Relaxed structures from a DFT study of a free-standing (101) film of 4 cation layers cut from tetragonal (P42/nmc) ZrO2; indexed on a 3.6 × 3.6 × 5.2 Å cell, bare

They can include metastable forms, forms that only their symmetry keeps from distorting, and reference structures, such as a clean host or a free molecule. Many lattices were held, and may come from another functional. Learned potentials proposed many of the starting structures, and made any amorphous part.

A film (32 O and 16 Zr atoms), relaxed in r2SCAN+rVV10:
48
Lattice="7.1895 0 0 3.5947 6.3247 0 0 0 24.5" pbc="T T F"
O 3.607 0.242 7
O 7.203 0.242 6.999
O 5.4 3.736 7.194
O 8.995 3.736 7.193
Zr 3.605 4.682 7.812
Zr 7.2 4.681 7.812
Zr 1.802 1.416 7.937
Zr 5.396 1.418 7.938
O 3.601 2.316 8.5
O 7.196 2.316 8.5
O 5.401 5.864 8.75
O 8.996 5.864 8.749
O 3.603 4.465 9.905
O 7.198 4.465 9.905
O 1.804 1.672 10.147
O 5.398 1.673 10.147
Zr 3.601 2.574 10.742
Zr 7.196 2.573 10.742
Zr 5.399 5.679 10.813
Zr 8.994 5.679 10.813
O 3.602 0.257 11.381
O 7.196 0.257 11.381
O 5.399 3.783 11.646
O 8.993 3.783 11.646
O 3.601 2.386 12.853
O 7.196 2.387 12.853
O 5.399 5.913 13.118
O 8.994 5.913 13.118
Zr 3.602 0.491 13.687
Zr 7.196 0.491 13.687
Zr 5.399 3.596 13.757
Zr 8.993 3.596 13.757
O 3.601 4.498 14.353
O 7.196 4.498 14.352
O 1.803 1.705 14.595
O 5.398 1.705 14.595
O 3.601 0.307 15.75
O 7.196 0.306 15.751
O 5.399 3.855 15.999
O 8.993 3.855 15.999
Zr 3.602 4.752 16.561
Zr 7.196 4.755 16.562
Zr 1.802 1.488 16.689
Zr 5.397 1.488 16.689
O 3.601 2.435 17.306
O 7.195 2.434 17.307
O 5.397 5.928 17.501
O 8.991 5.929 17.501
